Relaxed structures from a DFT study of an O vacancy near the interface of amorphous HfO2 on amorphous InGa3Zn2O8

They can include metastable forms and reference structures, such as a clean host or a free molecule. Learned potentials proposed many of the starting structures, and made any amorphous part.

A periodic cell (Ga30Hf40In10O159Zn20), relaxed in HSE06:
259
Lattice="11 0 0 0 11 0 0 0 25.96" pbc="T T T"
O 6.291 8.41 0.015
Ga 0.875 4.852 0.194
O 0.638 1.353 0.386
Ga 1.821 9.332 0.564
O 4.482 5.748 0.719
O 4.274 10.973 0.658
O 0.555 8.02 0.807
O 3.465 8.444 0.905
Zn 4.728 1.87 1.015
O 10.281 5.832 0.959
In 9.759 2.457 1.125
O 7.707 10.04 1.259
O 7.239 5.756 1.524
Zn 7.277 0.89 1.684
O 1.825 5.486 1.69
Zn 7.07 7.812 1.701
In 9.747 9.825 1.833
O 1.019 10.348 1.932
Zn 5.708 4.596 1.999
Ga 1.39 1.275 2.141
O 6.209 2.608 2.134
Ga 4.516 9.747 2.081
O 3.136 2.006 2.207
Ga 0.509 6.754 2.272
O 8.985 7.798 2.293
O 0.589 3.019 2.406
In 3.462 6.76 2.436
O 9.358 0.865 2.475
Ga 8.882 5.582 2.486
O 8.919 3.705 2.602
Zn 2.628 3.828 2.719
O 5.243 8.041 2.843
O 5.759 0.036 2.985
O 1.712 7.837 3.143
O 4.244 4.908 3.354
O 3.338 10.131 3.457
Zn 7.518 2.871 3.618
O 10.561 5.799 3.557
Zn 4.032 0.968 3.721
Ga 1.502 9.642 3.718
Ga 0.151 4.073 3.892
O 10.266 9.624 3.968
O 1.164 0.724 4.075
O 8.105 6.061 4.213
In 10.077 0.785 4.503
In 9.021 7.939 4.458
Ga 6.737 10.64 4.464
O 1.892 4.296 4.561
Ga 5.442 7.862 4.699
O 7.082 8.879 4.699
O 8.016 0.951 4.941
O 3.48 6.906 4.869
O 10.27 2.947 5.047
O 6.597 3.559 5.106
Ga 3.47 5.062 5.145
O 3.668 1.939 5.284
Ga 7.21 5.194 5.531
O 1.599 9.293 5.575
O 5.893 6.434 5.724
O 5.86 0.235 5.971
In 1.887 1.228 6.022
Ga 2.759 8.028 6.115
Zn 5.052 2.894 6.169
O 4.567 8.692 6.331
O 9.716 7.88 6.419
O 10.791 0.312 6.551
Zn 10.994 9.306 6.667
Ga 7.438 1.095 6.759
Ga 10.45 3.389 6.812
O 4.065 4.528 6.824
Ga 4.733 10.375 7.106
O 7.957 5.183 7.243
O 1.041 2.61 7.333
O 10.545 5.135 7.295
Zn 5.655 7.245 7.412
O 3.018 10.995 7.387
O 6.316 2.317 7.572
O 9.085 2.321 7.575
Ga 9.123 6.609 7.606
O 2.048 7.431 7.7
O 8.299 10.761 7.787
Ga 9.909 0.64 8.196
O 7.401 7.645 8.231
Zn 0.929 5.901 8.266
O 5.771 10.392 8.603
In 7.688 3.611 8.667
O 0.401 9.812 8.654
Ga 4.216 4.678 8.755
Ga 7.442 9.415 8.85
O 4.543 6.663 8.887
Ga 2.193 10.342 8.904
Zn 1.784 2.66 9.029
Zn 5.477 1.54 9.184
O 3.774 2.89 9.156
O 10.196 6.903 9.198
Ga 2.848 7.397 9.44
O 6.02 4.649 9.541
O 2.367 5.475 9.593
O 3.451 9.182 9.586
O 1.957 0.781 9.98
O 9.906 0.995 10.029
Ga 10.72 8.698 10.006
O 7.179 2.069 10.096
O 8.946 9.327 10.121
In 6.328 6.649 10.184
O 8.865 4.17 10.435
O 6.426 8.842 10.479
O 1.332 7.842 10.595
Ga 9.557 5.874 10.668
Ga 4.863 9.892 10.671
O 4.828 0.711 10.77
O 1.126 3.158 10.767
Ga 8.313 0.952 11.012
Zn 0.484 0.462 11.14
In 3.323 2.011 11.207
O 8.15 6.865 11.166
Ga 1.844 4.826 11.394
Zn 7.259 3.492 11.569
O 3.528 4.034 11.697
O 10.976 5.338 11.686
Ga 7.955 8.819 11.672
O 0.09 9.618 11.85
O 5.104 6.679 11.867
In 10.298 3.156 12.042
O 7.705 10.702 12.209
O 4.526 9.386 12.387
O 8.386 2.114 12.501
Ga 4.73 5.067 12.524
Ga 1.138 8.057 12.488
O 0.018 1.306 12.836
O 2.106 6.341 12.814
O 2.845 0.983 12.94
O 6.213 4.104 12.976
Zn 5.699 8.069 13.188
O 1.279 3.741 13.355
O 10.597 7.431 13.405
O 7.604 8.259 13.358
Zn 10.393 10.43 13.473
Zn 3.467 10.243 13.631
O 9.709 4.221 13.802
Hf 0.252 5.545 13.864
O 2.117 8.638 14.05
Hf 7.431 0.813 14.095
Hf 1.595 1.972 14.115
O 4.292 5.262 14.364
Zn 8.927 7.497 14.528
O 5.751 2.028 14.725
Hf 3.181 6.946 14.703
O 8.931 10.694 14.742
Hf 5.709 4.019 15.048
O 4.923 7.957 14.967
O 0.51 10.765 15.079
O 8.504 2.144 15.341
O 6.134 10.629 15.285
O 1.656 5.71 15.359
O 3.066 2.483 15.512
O 3.299 10.612 15.529
O 7.299 5.067 15.584
O 10.069 5.969 15.607
O 0.46 2.149 15.795
Hf 9.112 4.119 15.791
Hf 9.952 0.85 16.126
Hf 4.617 0.999 16.129
O 7.957 7.921 16.152
Hf 1.585 9.463 16.158
Hf 6.162 8.868 16.437
O 2.715 7.692 16.598
O 10.997 8.123 16.72
O 5.408 3.929 17.034
O 10.944 4.114 17.035
Hf 0.668 6.208 17.073
Hf 1.836 2.99 17.172
O 5.474 7.186 17.548
O 10.082 10.397 17.536
O 5.951 1.201 17.642
O 8.431 4.279 17.7
Hf 9.129 8.502 17.749
Hf 6.831 5.621 17.804
O 9.522 1.837 17.913
O 3.494 1.869 17.901
O 4.936 9.707 17.937
O 7.472 9.685 17.927
O 2.148 10.107 17.899
O 2.16 4.839 18.009
Hf 3.677 8.081 18.442
O 1.043 1.802 18.599
O 8.229 6.846 18.669
Hf 5.281 2.838 18.821
Hf 10.041 3.653 18.891
O 10.742 5.762 18.898
O 1.649 7.518 18.985
Hf 6.393 10.925 19.238
Hf 10.052 0.43 19.286
Hf 2.663 0.5 19.33
O 6.034 4.782 19.407
O 10.121 8.429 19.554
O 3.82 6.457 19.68
O 6.91 2.109 19.836
Hf 1.767 5.633 19.921
O 4.622 0.926 20.004
O 3.252 9.414 20.098
O 8.347 10.798 20.139
O 8.82 4.512 20.235
O 0.766 10.785 20.176
O 0.706 3.913 20.32
O 4.178 3.433 20.437
Hf 9.447 6.494 20.423
O 9.826 2.091 20.526
Hf 0.955 8.769 20.514
O 6.139 9.735 20.961
O 2.358 1.603 21.145
Hf 4.731 5.316 21.172
Hf 7.635 3.241 21.33
O 0.409 6.796 21.261
O 8.044 7.66 21.326
Hf 0.562 2.314 21.532
O 2.647 5.585 21.745
Hf 8.104 9.594 21.815
Hf 4.366 9.036 21.877
O 10.268 9.478 21.928
Hf 4.208 1.996 22.001
O 6.632 4.883 21.959
O 5.291 7.167 22.022
O 2.275 8.447 22.154
O 9.152 5.68 22.407
O 6.227 2.127 22.515
O 4.221 10.954 22.534
O 4.238 3.956 22.897
Hf 7.23 6.628 22.964
O 8.596 2.923 23.133
O 0.438 3.494 23.125
Hf 1.637 6.773 23.073
O 0.407 0.946 23.238
O 7.246 8.645 23.52
O 8.667 10.731 23.496
Hf 10.658 10.147 23.739
Hf 9.684 4.483 23.889
O 3.134 1.695 24.021
O 0.296 8.193 23.955
O 4.298 8.92 24.02
Hf 7.036 2.224 24.442
O 3.118 6.371 24.388
O 0.346 5.808 24.53
O 5.816 5.935 24.467
Hf 3.897 10.847 24.565
O 6.081 0.329 24.706
Hf 1.247 2.195 24.665
O 8.564 6.404 24.694
Hf 4.133 4.5 24.77
O 1.915 10.265 24.96
Hf 7.488 9.946 25.14
Hf 4.683 7.423 25.344
O 5.353 2.989 25.426
Hf 10.186 7.363 25.41
O 10.642 3.525 25.537
O 2.315 3.832 25.451
O 9.598 9.396 25.51
Zn 7.453 4.915 25.673
O 8.218 1.448 25.889

A periodic cell (Ga60Hf80In20O319Zn40, charge +2), relaxed in HSE06:
519
Lattice="11 11 0 -11 11 0 0 0 25.96" pbc="T T T"
O 6.32 8.376 0.011
Ga 0.897 4.864 0.133
O -4.751 8.36 0.1
Ga 0.909 15.866 0.152
O 0.675 1.335 0.402
O 0.713 12.415 0.406
Ga -9.238 9.284 0.555
Ga 1.795 9.37 0.559
O 4.548 5.737 0.677
O -6.792 10.894 0.691
O 4.324 10.974 0.651
O 4.493 16.712 0.738
O 0.559 18.904 0.696
O -0.728 5.87 0.914
O 0.392 8.175 0.865
O -7.598 8.392 0.93
O 3.43 8.451 0.876
Zn 4.776 12.879 0.993
O -0.734 16.792 0.956
In -1.228 2.45 1.102
O -3.278 10.158 1.215
In -1.084 13.531 1.163
O 7.681 10.004 1.307
Zn -3.501 12.032 1.544
Zn -6.179 12.524 1.51
O 1.825 5.52 1.625
O -3.806 16.739 1.603
O -3.82 5.792 1.695
Zn 7.291 11.886 1.705
O 1.818 16.453 1.685
Zn -4.001 7.844 1.837
Zn 7.057 7.88 1.769
In -1.24 9.792 1.824
In 9.723 9.82 1.846
O -10.053 10.284 1.922
O 1.076 10.391 1.951
Ga -6.579 9.675 2.125
Ga 4.512 9.77 2.09
O -4.719 13.584 2.089
O 6.234 13.614 2.134
Zn -5.29 15.544 2.13
Zn 5.675 15.559 2.076
Ga 0.507 6.773 2.231
Ga -9.645 12.234 2.173
Ga 1.45 12.273 2.173
O 3.187 13.013 2.21
Ga 0.465 17.705 2.238
O -2.096 7.824 2.338
O -7.897 12.933 2.328
O -2.008 18.768 2.293
O 0.595 3.01 2.412
In 3.467 6.748 2.411
O -1.563 11.87 2.438
Ga -2.113 5.607 2.535
O 9.353 11.874 2.478
O 0.63 14.02 2.461
Ga -2.134 16.56 2.515
In 3.413 17.723 2.477
O -2.075 3.723 2.561
O -2.093 14.69 2.603
Zn 2.591 3.796 2.715
O 5.224 8.049 2.829
Zn 2.628 14.812 2.755
O -5.814 8.023 2.871
O -5.406 11.031 2.999
O 5.768 11.049 2.99
O 1.73 7.846 3.088
O 1.631 18.798 3.122
O 4.201 4.887 3.335
O 4.219 15.902 3.395
O -0.42 5.806 3.515
O -7.77 10.024 3.495
O 3.361 10.14 3.481
Zn 7.553 13.886 3.624
O -0.457 16.776 3.566
Ga 1.528 9.64 3.718
Zn 4.068 11.985 3.742
Zn -3.407 13.802 3.689
Ga 1.378 20.573 3.745
Ga 0.136 4.074 3.887
Zn -7.167 11.808 3.923
Ga 0.157 15.077 3.944
O -0.735 9.626 3.952
O -0.753 20.61 3.974
O -9.871 11.691 4.088
O 1.183 11.729 4.097
O -2.908 17.046 4.226
O -2.831 6.056 4.288
Ga -4.315 10.674 4.408
O 1.873 4.308 4.55
In -2.006 7.979 4.494
Ga 6.735 10.632 4.471
In -0.911 11.764 4.498
In 10.052 11.789 4.518
In -1.983 18.913 4.473
O -3.96 8.909 4.64
O 1.885 15.295 4.604
Ga -5.6 7.878 4.731
Ga 5.417 7.864 4.699
O 7.074 8.865 4.663
O 3.47 6.905 4.85
O -3.012 11.976 4.883
O 8.004 11.951 4.947
O 3.444 17.909 4.88
O -0.757 2.958 5.043
O -4.481 14.574 5.036
Ga 3.441 5.066 5.149
O -0.761 13.939 5.053
O 6.593 14.573 5.088
Ga 3.455 16.067 5.189
O 3.671 12.964 5.288
O -7.412 12.913 5.386
Ga -3.826 16.179 5.529
Ga -3.794 5.197 5.554
O 1.586 9.26 5.561
O 1.535 20.255 5.598
O -5.114 6.442 5.722
O 5.875 6.435 5.717
O -5.16 11.231 5.95
O 5.848 11.222 5.969
In 1.896 12.241 6.034
Ga 2.753 8.012 6.12
In -9.197 12.187 6.097
Ga 2.73 19.026 6.141
Zn -5.982 13.889 6.179
Zn 5.056 13.909 6.177
O -6.456 8.689 6.338
O 4.558 8.683 6.328
O -1.307 7.904 6.441
O -1.308 18.863 6.431
O -0.218 11.303 6.542
O -0.231 0.302 6.565
Zn 0.004 9.299 6.684
Ga -3.578 12.078 6.745
Zn -0.036 20.28 6.73
Ga -0.589 3.41 6.813
O 4.05 4.533 6.818
Ga 7.417 12.087 6.769
Ga -0.569 14.376 6.824
O 4.075 15.537 6.85
Ga -6.278 10.374 7.111
Ga 4.723 10.363 7.111
O -3.062 16.159 7.228
O -3.064 5.181 7.269
O -0.472 5.156 7.277
O 1.026 13.604 7.341
O -0.471 16.122 7.305
O 0.981 2.613 7.363
Zn -5.358 7.22 7.428
Zn 5.645 7.231 7.415
O -8.009 10.943 7.395
O 3.007 10.982 7.38
O -4.692 13.311 7.549
O -1.943 2.324 7.569
Ga -1.893 6.614 7.616
O -1.937 13.302 7.562
O 6.301 13.314 7.574
Ga -1.897 17.586 7.614
O 2.041 7.418 7.7
O 2.04 18.413 7.723
O -2.709 10.743 7.754
O 8.291 10.753 7.785
O -3.61 7.641 8.228
O 7.392 7.629 8.232
Ga -1.104 11.627 8.187
Ga 9.882 11.66 8.206
Zn 0.912 5.894 8.278
Zn 0.911 16.888 8.29
O -5.226 10.398 8.591
O 5.769 10.387 8.598
In -3.332 3.607 8.682
O 0.398 9.803 8.654
In -3.325 14.598 8.663
O 0.398 20.793 8.671
Ga 4.2 4.671 8.762
Ga -3.564 9.41 8.843
Ga 4.202 15.666 8.79
O -6.461 6.653 8.904
O 4.534 6.651 8.887
Ga 7.434 9.403 8.851
Ga -8.81 10.315 8.933
Ga 2.19 10.333 8.906
Zn 1.772 2.668 9.037
Zn 1.774 13.646 9.038
O -7.236 13.878 9.141
O -0.81 6.897 9.205
Zn -5.53 12.532 9.175
Zn 5.462 12.531 9.188
O 3.765 13.872 9.161
O -0.815 17.89 9.202
Ga 2.841 7.385 9.443
O -4.99 15.637 9.538
Ga 2.843 18.38 9.459
O 2.357 5.461 9.594
O -7.548 9.164 9.612
O 3.451 9.17 9.573
O 6.007 15.638 9.576
O 2.365 16.457 9.605
Ga -0.285 8.69 10.008
O -9.051 11.776 9.976
O 1.953 11.768 9.985
O -1.1 11.987 10.017
O 9.89 11.997 10.032
Ga -0.291 19.684 10.02
O -2.06 9.327 10.111
O 8.937 9.319 10.121
O -3.828 13.056 10.085
O 7.165 13.062 10.098
In -4.681 6.645 10.201
In 6.322 6.637 10.185
O -2.14 4.165 10.441
O -2.139 15.159 10.423
O -4.577 8.839 10.476
O 6.417 8.831 10.476
O 1.332 7.835 10.597
O 1.323 18.823 10.602
Ga -1.449 5.871 10.677
Ga -6.138 9.883 10.688
Ga 4.852 9.877 10.674
Ga -1.45 16.862 10.675
O 1.115 3.15 10.772
O -6.176 11.701 10.763
O 4.821 11.695 10.774
O 1.13 14.141 10.779
Ga -2.69 11.945 11.004
Ga 8.298 11.948 11.017
Zn 0.472 11.449 11.135
Zn -10.527 11.461 11.133
O -2.854 6.867 11.168
In -7.682 12.996 11.2
In 3.317 12.994 11.215
O -2.857 17.855 11.169
Ga 1.838 4.808 11.407
Ga 1.847 15.807 11.408
Zn -3.741 14.484 11.554
Zn 7.244 14.489 11.567
O 3.531 4.018 11.687
O -0.03 5.333 11.696
Ga -3.046 8.819 11.669
Ga 7.943 8.814 11.67
O 3.538 15.019 11.701
O -0.029 16.317 11.69
O 0.082 9.602 11.849
O 0.091 20.61 11.848
O -5.909 6.674 11.882
O 5.091 6.669 11.861
In -0.719 3.158 12.042
In -0.704 14.145 12.042
O -3.295 10.698 12.205
O 7.694 10.695 12.209
O -6.459 9.381 12.404
O 4.504 9.361 12.383
Ga 4.728 5.054 12.516
Ga 1.14 8.044 12.49
O -2.613 13.11 12.491
O 8.369 13.112 12.504
Ga 4.731 16.056 12.536
Ga 1.138 19.046 12.489
O -0.001 1.306 12.824
O 2.111 6.331 12.82
O 0.016 12.293 12.836
O 2.11 17.328 12.815
O -8.168 11.962 12.927
O 2.848 11.973 12.956
O -4.769 15.117 12.965
O 6.236 15.127 12.991
Zn -5.289 8.06 13.192
Zn 5.69 8.056 13.18
O 1.287 3.737 13.34
O -0.395 7.418 13.419
O -3.387 8.262 13.361
O 7.592 8.253 13.355
O 1.287 14.731 13.355
O -0.404 18.415 13.4
Zn -0.605 10.417 13.472
Zn 10.401 10.426 13.466
Zn -7.544 10.233 13.625
Zn 3.463 10.229 13.633
O -1.284 4.21 13.823
O -1.279 15.202 13.816
Hf 0.26 5.532 13.875
Hf 0.261 16.533 13.865
Hf 1.579 1.956 14.095
O 2.115 8.623 14.059
Hf -3.562 11.803 14.086
Hf 7.434 11.813 14.088
Hf 1.586 12.96 14.116
O 2.116 19.627 14.05
O 4.309 5.248 14.363
O 4.306 16.247 14.381
Zn -2.062 7.489 14.522
Zn -2.075 18.479 14.5
Hf 3.189 6.929 14.699
O -2.065 10.683 14.74
O 8.943 10.693 14.729
O -5.241 13.03 14.705
O 5.752 13.036 14.721
Hf 3.194 17.937 14.697
O -6.058 7.937 14.973
O 4.927 7.948 14.968
Hf -5.25 15.023 15.026
O -10.448 10.801 15.057
O 0.513 10.759 15.084
Hf 5.745 15.025 15.053
O -4.856 10.62 15.273
O 6.13 10.626 15.269
O -2.495 13.134 15.345
O 8.495 13.143 15.341
O 1.675 5.687 15.369
O 1.675 16.698 15.354
O -7.682 10.585 15.53
O 3.307 10.591 15.537
O -7.943 13.451 15.489
O 3.054 13.463 15.519
O -3.663 5.058 15.624
O -0.904 5.951 15.629
O -3.662 16.065 15.591
O -0.908 16.953 15.615
O 0.434 2.2 15.764
Hf -1.852 4.096 15.818
O 0.451 13.144 15.802
Hf -1.856 15.098 15.8
Hf -9.405 9.467 16.15
Hf -1.049 11.836 16.126
Hf 9.967 11.86 16.1
Hf -6.377 11.991 16.096
Hf 4.615 11.995 16.108
O -3.03 18.919 16.128
O -3.017 7.901 16.156
Hf 1.592 9.452 16.152
Hf -4.813 8.852 16.418
Hf 6.178 8.87 16.415
O 2.723 7.676 16.601
O 2.735 18.689 16.59
O 0.01 8.114 16.735
O 0.022 19.115 16.694
O 5.426 14.94 17.049
O -5.568 14.954 17.018
O -0.035 15.108 17.049
Hf 1.855 2.999 17.14
O -0.024 4.118 17.067
Hf 0.69 6.2 17.079
Hf 0.696 17.205 17.058
Hf 1.84 13.978 17.176
O 5.502 7.181 17.537
O -0.913 10.39 17.547
O 10.132 10.391 17.487
O -5.486 7.175 17.557
O -5.039 12.202 17.606
O 5.949 12.188 17.621
O -2.53 4.27 17.741
O -2.542 15.278 17.72
Hf -1.845 19.512 17.701
Hf -4.131 5.6 17.818
Hf -1.853 8.488 17.753
Hf -4.134 16.627 17.78
O -1.445 1.83 17.888
O -6.043 9.698 17.925
O -3.507 9.678 17.907
O 4.96 9.688 17.941
O 7.503 9.701 17.894
O -8.838 10.095 17.904
O 2.135 10.096 17.906
O -1.457 12.839 17.918
O -7.477 12.879 17.874
O 3.496 12.854 17.899
O 2.193 4.832 18.014
O 2.184 15.823 18
Hf -7.283 8.059 18.424
Hf 3.711 8.06 18.419
O 1.09 1.797 18.563
O 1.049 12.802 18.642
O -2.72 17.857 18.63
O -2.738 6.837 18.697
Hf -5.7 13.85 18.776
Hf 5.291 13.82 18.801
Hf -0.912 3.64 18.912
O -0.216 5.756 18.934
Hf -0.936 14.664 18.895
O -0.217 16.766 18.897
O 1.682 7.506 18.996
O 1.692 18.512 18.966
Hf -4.602 10.919 19.184
Hf 6.42 10.921 19.221
Hf 10.078 11.404 19.249
Hf -0.945 11.429 19.283
Hf -8.316 11.513 19.291
Hf 2.688 11.483 19.317
O 6.121 15.723 19.446
O -4.909 15.778 19.403
O -0.826 19.467 19.517
O -0.846 8.428 19.567
O 3.853 17.414 19.649
O 3.854 6.437 19.657
O -4.062 13.127 19.769
O 6.93 13.072 19.796
Hf 1.794 5.605 19.919
Hf 1.802 16.63 19.905
O -6.359 11.929 19.985
O 4.646 11.916 19.989
O -7.73 9.387 20.1
O 3.274 9.409 20.081
O -2.665 10.809 20.121
O 8.377 10.784 20.12
O -10.203 10.811 20.176
O 0.766 10.791 20.211
O 0.759 3.882 20.348
O -2.099 4.52 20.3
O 0.737 14.908 20.32
O -2.119 15.549 20.281
O -1.103 2.063 20.449
O -6.793 14.439 20.405
O 4.196 14.427 20.426
Hf -1.501 17.566 20.38
Hf -1.525 6.508 20.454
Hf 0.995 8.763 20.483
O -1.187 13.099 20.542
Hf 1.022 19.79 20.477
O -4.88 9.74 20.909
O 6.173 9.771 20.993
Hf 4.765 5.321 21.137
O -8.599 12.58 21.146
O 2.405 12.565 21.137
Hf 4.745 16.311 21.174
O 0.469 17.839 21.232
O -2.971 18.7 21.245
O 0.427 6.806 21.283
O -2.933 7.692 21.34
Hf -3.351 14.251 21.253
Hf 7.601 14.268 21.257
Hf 0.589 2.244 21.521
Hf 0.615 13.266 21.464
O 2.689 5.607 21.741
O 2.672 16.623 21.742
Hf 4.388 9.049 21.843
Hf -2.952 9.644 21.805
Hf 8.147 9.615 21.808
Hf -6.611 9.049 21.879
O -4.332 15.877 21.943
O -0.721 20.511 21.913
O -4.36 4.908 21.988
O -5.721 7.171 22.003
O 5.355 7.188 21.963
O -0.818 9.514 21.963
Hf -6.752 12.982 21.952
Hf 4.243 12.994 21.986
O 2.298 8.454 22.138
O 2.282 19.514 22.187
O -4.717 13.051 22.414
O -1.736 16.86 22.39
O -1.86 5.731 22.531
O 4.228 10.956 22.52
O 6.245 13.148 22.501
O -6.744 10.958 22.572
O -2.283 2.786 22.891
Hf -3.777 6.67 22.943
O -6.732 14.925 22.864
O 4.245 14.959 22.883
Hf -3.726 17.632 22.878
O 0.567 14.5 23.041
O 0.518 3.431 23.123
Hf 1.651 6.79 23.053
Hf 1.668 17.824 23.053
O 0.373 11.975 23.237
O -2.442 14.082 23.18
O 0.48 0.91 23.259
O -3.927 8.716 23.435
O -2.452 10.831 23.52
O 8.683 10.75 23.518
O 7.477 8.553 23.597
Hf -0.395 10.178 23.734
Hf -1.105 15.502 23.703
Hf -0.341 21.134 23.743
Hf -1.287 4.308 23.804
O 0.206 19.158 23.928
O 0.354 8.247 23.971
O 4.334 8.922 23.991
O 3.182 12.707 24.018
O -6.71 8.908 24.05
O -7.755 12.721 24.112
Hf -3.899 13.041 24.318
O 5.821 6.057 24.378
O 3.153 6.337 24.367
Hf 7.127 13.206 24.391
O 3.114 17.355 24.396
O 0.323 5.802 24.481
O -5.212 5.954 24.477
O 0.389 16.829 24.511
Hf -7.124 10.828 24.597
Hf 3.94 10.855 24.553
Hf 1.298 13.176 24.649
Hf 1.315 2.173 24.685
Hf 4.176 4.516 24.715
O 6.105 11.302 24.665
O -2.425 16.927 24.744
O -2.606 6.774 24.763
O -4.905 11.322 24.809
Hf 4.163 15.463 24.762
O -2.935 3.97 24.977
O -9.099 10.232 24.959
O 1.946 10.322 24.971
Hf -3.558 9.806 25.133
Hf 7.516 9.954 25.174
O -5.026 14.474 25.18
Hf 4.662 7.468 25.346
O 2.38 3.837 25.444
Hf -6.397 7.416 25.38
Hf -0.815 7.36 25.357
O -1.465 9.411 25.433
O 5.444 13.996 25.392
O 2.337 14.825 25.434
Hf -0.889 18.303 25.388
O -0.29 3.497 25.523
O -0.348 14.559 25.453
O -1.407 20.349 25.55
Zn -3.977 16.201 25.726
Zn -3.747 5.498 25.78
O 8.243 12.336 25.887
O -2.666 12.822 25.877
